Relaxed structures: P63/mmc Mg(0001) on P63/mmc Nb2GaC(0001)

1 cell of Mg(0001) on 1 of Nb2GaC(0001), with [1-210] along [11-20]; the film is strained by −0.5% and −0.5% in the plane and +0.4% along its normal. The learned potential PET-MAD placed the film on the substrate, for up to three pairs of terminations. DFT then relaxed up to 6 Å on each side of the interface, with the rest of the substrate held and the rest of the film rigid, and the same atoms of each slab alone.

The interface (C2Ga2Mg5Nb4), relaxed in r2SCAN+rVV10:
13
Lattice="3.1261 0 0 -1.5631 2.7073 0 0 0 38.4" pbc="T T F"
Ga 0.003 1.801 7.165
Nb 1.561 0.902 9.266
C 1.56 2.707 10.491
Nb -0.003 1.805 11.716
Ga 1.563 0.902 13.878
Nb -0.013 1.812 16.051
C 3.118 0.004 17.293
Nb 1.554 0.907 18.481
Mg -0.013 1.812 20.951
Mg 1.557 0.904 23.532
Mg 0.001 1.803 26.091
Mg 1.566 0.901 28.694
Mg 0.001 1.803 31.318

The strained slab of P63/mmc Mg(0001) alone (Mg5), relaxed in r2SCAN+rVV10:
5
Lattice="3.1261 0 0 -1.5631 2.7073 0 0 0 24" pbc="T T F"
Mg -0.009 1.801 6.779
Mg 1.555 0.898 9.402
Mg -0.003 1.802 11.994
Mg 1.561 0.9 14.597
Mg -0.004 1.802 17.221

The interface (C2Ga2Mg5Nb4), relaxed in r2SCAN+rVV10:
13
Lattice="3.1261 0 0 -1.5631 2.7073 0 0 0 38.4" pbc="T T F"
Nb 0.003 1.804 7.286
C -1.56 2.706 8.449
Nb 1.567 0.903 9.66
Ga 0 1.805 11.822
Nb 1.565 0.901 13.974
C 3.124 0.001 15.198
Nb -0.008 1.809 16.413
Ga 1.584 0.89 18.575
Mg 0.008 1.802 20.762
Mg 1.563 0.909 23.347
Mg 0.015 1.804 25.916
Mg 1.58 0.902 28.519
Mg 0.015 1.805 31.143
